Relaxed structures from a DFT study of a Ga dangling bond (backed by three N) near the interface of SiO2 on the polar faces of GaN

They can include metastable forms and reference structures, such as a clean host or a free molecule. Learned potentials proposed many of the starting structures, and made any amorphous part.

A reaction's end (ClGa79H5N75O73Si33), relaxed in HSE06:
266
Lattice="11.4786 0 0 -0.4415 11.4701 0 0.483 -0.349 25.1699" pbc="T T T"
N 2.307 8.871 0.441
N 8.46 7.228 0.511
N 4.598 11.137 0.608
N 9.385 4.206 0.702
N 6.252 4.901 0.747
N 3.231 5.755 0.715
N 0.123 6.5 0.72
N 5.415 8.034 0.69
N 10.711 9.584 0.826
N 1.891 0.48 0.856
N 10.315 1.211 0.909
N 7.2 1.947 0.901
N 1.014 3.49 0.853
N 7.721 10.375 0.85
N 4.116 2.742 0.97
Ga 4.078 9.37 1.215
Ga 8.017 5.455 1.264
Ga 1.886 7.082 1.26
Ga 10.257 7.755 1.251
Ga 7.201 8.569 1.327
Ga 1.03 10.108 1.315
Ga 6.761 0.135 1.389
Ga 3.722 0.904 1.351
Ga 8.978 2.454 1.436
Ga 2.769 4.016 1.432
Ga 11.126 4.759 1.363
Ga 5.003 6.224 1.37
Ga 0.565 1.725 1.499
Ga 5.885 3.207 1.527
Ga 9.456 10.91 1.489
N 1.905 7.058 3.242
N 10.252 7.789 3.238
N 4.099 9.331 3.213
N 6.76 0.137 3.347
N 3.685 0.905 3.33
N 11.149 4.738 3.321
N 8.063 5.51 3.255
N 4.994 6.271 3.312
N 7.195 8.552 3.279
N 1.024 10.081 3.276
N 0.586 1.695 3.418
N 8.954 2.453 3.386
N 5.878 3.206 3.44
N 2.773 3.993 3.366
N 9.42 10.861 3.41
Ga 3.224 5.786 3.941
Ga 0.124 6.54 3.891
Ga 8.51 7.274 3.933
Ga 5.42 8.065 3.919
Ga 2.357 8.828 3.916
Ga 10.74 9.555 3.936
Ga 1.916 0.39 3.95
Ga 10.289 1.183 4.015
Ga 7.199 1.914 4.014
Ga 4.093 2.694 3.993
Ga 1.006 3.49 3.991
Ga 9.376 4.252 3.961
Ga 6.322 5.012 3.979
Ga 7.642 10.33 3.973
Ga 4.553 11.091 3.95
N 1.902 0.384 5.9
N 4.094 2.701 5.943
N 1.01 3.475 5.926
N 9.372 4.244 5.913
N 6.314 5.008 5.929
N 3.243 5.77 5.891
N 0.133 6.535 5.862
N 8.508 7.279 5.896
N 5.437 8.057 5.893
N 2.366 8.827 5.873
N 10.741 9.563 5.885
N 7.645 10.33 5.929
N 4.56 11.091 5.909
N 10.289 1.168 5.956
N 7.19 1.92 5.952
Ga 3.666 0.893 6.521
Ga 0.594 1.673 6.537
Ga 2.771 3.999 6.538
Ga 11.147 4.747 6.504
Ga 1.913 7.043 6.484
Ga 10.272 7.798 6.526
Ga 1.018 10.071 6.533
Ga 6.763 0.132 6.572
Ga 8.957 2.449 6.554
Ga 5.876 3.221 6.554
Ga 8.063 5.513 6.594
Ga 5 6.282 6.564
Ga 7.199 8.554 6.569
Ga 4.123 9.318 6.564
Ga 9.422 10.833 6.553
N 11.134 4.731 8.443
N 1.937 7.037 8.415
N 6.769 0.136 8.528
N 3.662 0.893 8.46
N 0.613 1.668 8.484
N 8.954 2.435 8.489
N 5.87 3.224 8.507
N 2.756 4.009 8.497
N 5.012 6.279 8.537
N 10.262 7.793 8.476
N 7.21 8.557 8.534
N 4.141 9.317 8.541
N 1.016 10.055 8.484
N 9.444 10.824 8.506
N 8.043 5.503 8.561
Ga 4.086 2.69 9.028
Ga 0.161 6.528 8.984
Ga 1.915 0.357 9.13
Ga 10.307 1.166 9.081
Ga 7.191 1.937 9.145
Ga 0.969 3.47 9.078
Ga 9.38 4.211 9.134
Ga 3.239 5.797 9.132
Ga 2.343 8.795 9.112
Ga 4.547 11.137 9.134
Ga 6.281 4.98 9.248
Ga 8.518 7.282 9.203
Ga 5.477 8.038 9.21
Ga 10.752 9.54 9.19
Ga 7.682 10.344 9.175
N 4.023 2.715 10.943
N 0.231 6.53 10.851
N 10.343 1.185 10.985
N 1.93 0.312 11.067
N 7.166 1.946 11.086
N 0.934 3.496 11.089
N 9.379 4.188 11.076
N 3.257 5.766 11.11
N 2.39 8.771 11.054
N 7.737 10.376 11.111
N 4.509 11.173 11.119
N 8.51 7.267 11.186
N 5.49 8.06 11.235
N 10.788 9.465 11.199
N 6.233 4.95 11.262
Ga 2.728 3.986 11.39
Ga 4.127 9.355 11.469
Ga 11.111 4.861 11.579
Ga 6.789 0.159 11.714
Ga 0.606 1.612 11.656
Ga 8.974 2.384 11.709
Ga 10.353 7.605 11.652
Ga 9.535 10.876 11.733
Ga 3.637 1.024 11.776
Ga 5.769 3.104 11.754
Ga 8.044 5.44 11.784
Ga 1.892 7.013 11.774
Ga 1.086 10.017 11.841
Ga 7.28 8.64 11.908
Ga 4.957 6.279 11.975
O 10.662 6.025 13.056
O 4.97 2.17 13.225
H 1.706 6.9 13.286
O 10.669 -0.058 13.354
O 6.117 11.256 13.435
Cl 1.88 1.819 13.513
O 8.921 1.932 13.455
O 8.227 5.295 13.57
O 1.5 9.73 13.581
O 7.417 8.983 13.7
O 4.764 6.371 13.791
Si 9.716 0.83 14.332
Si 9.647 5.561 14.258
Si 6.974 10.358 14.455
Si 5.014 2.49 14.832
O 6.129 3.671 14.931
O 3.171 8.111 14.925
Si 2.338 9.503 14.922
O 10.189 4.235 14.98
O 3.433 10.702 15.001
O 8.254 11.219 14.995
Si 3.897 6.681 15.123
O 3.587 3.049 15.345
O 2.741 5.516 15.258
O 9.65 6.811 15.289
O 10.585 1.649 15.446
O 5.401 1.212 15.729
O 5.944 10.172 15.705
O 1 3.49 15.799
Si 10.903 3.157 15.953
Si 2.497 4.072 15.957
Si 4.652 11.105 15.99
O 7.39 5.859 16.061
Si 6.816 4.335 16.228
O 1.435 9.538 16.249
O 4.741 6.733 16.547
Si 8.548 6.952 16.451
O 8.191 8.523 16.66
O 7.933 3.308 16.753
O 10.454 9.925 16.897
O 5.665 4.45 17.366
O 10.363 3.297 17.494
O 2.705 4.215 17.523
Si 0.457 9.615 17.502
Si 8.976 9.668 17.511
O 4.188 10.866 17.517
O 8.04 10.964 17.736
Si 5.28 5.941 17.885
O 9.139 6.483 17.88
Si 8.843 3.197 18.091
O 0.497 8.199 18.313
O 0.92 10.813 18.512
O 6.624 6.453 18.691
O 8.565 1.824 18.878
Si 4.854 -0.137 19.045
Si 7.982 0.329 19.042
Si 2.771 4.916 18.952
O 4.101 5.849 18.984
O 9.328 9.197 19.027
O 8.395 4.38 19.118
Si 8.154 5.986 19.07
O 6.394 0.307 19.196
O 1.472 5.842 19.205
O 3.977 1.202 19.302
Si 0.982 7.332 19.594
Si 1.182 -0.121 20.039
O 2.876 3.685 19.972
O 4.007 10.085 20.02
O 2.258 8.079 20.238
O 1.624 1.419 20.276
Si 3.098 2.128 20.303
Si 9.415 10.114 20.364
O 8.132 11.088 20.38
O 10.68 11.113 20.442
O 8.605 6.643 20.466
O 11.234 7.149 20.656
Si 2.852 9.405 20.942
O 1.656 10.487 21.048
Si 9.774 7.384 21.302
O 9.496 8.97 21.487
O 3.921 2.211 21.689
O 5.353 0.073 22.342
O 3.236 8.957 22.463
Si 4.818 1.501 22.81
O 9.66 6.777 22.826
O 5.727 8.981 23.417
O 4.943 4.525 23.49
O 11.065 4.613 23.545
O 1.139 7.657 23.52
O 6.023 2.272 23.578
O 9.792 2.251 23.62
O 8.371 4.433 23.642
O 2.343 5.058 23.564
O 1.125 1.197 23.747
O 6.977 6.585 23.657
O 7.79 -0.229 23.82
O 4.273 6.943 23.812
Si 2.3 8.714 23.784
O 8.314 8.654 23.837
Ga 5.605 10.723 23.778
O 9.909 10.669 23.842
Ga 0.777 5.909 23.927
Si 8.529 7.07 23.942
O 1.649 10.21 23.887
O 3.701 1.041 23.962
Si 9.799 3.788 24.048
Ga 6.61 4.028 23.963
Ga 10.857 0.909 24.104
Si 3.789 5.409 24.087
Si 5.74 7.58 24.09
Si 2.315 0.288 24.269
Si 8.444 10.185 24.253
H 7.653 1.562 25.047
H 1.506 3.084 25.001
H 11.14 9.356 24.982
H 4.688 2.41 25.126
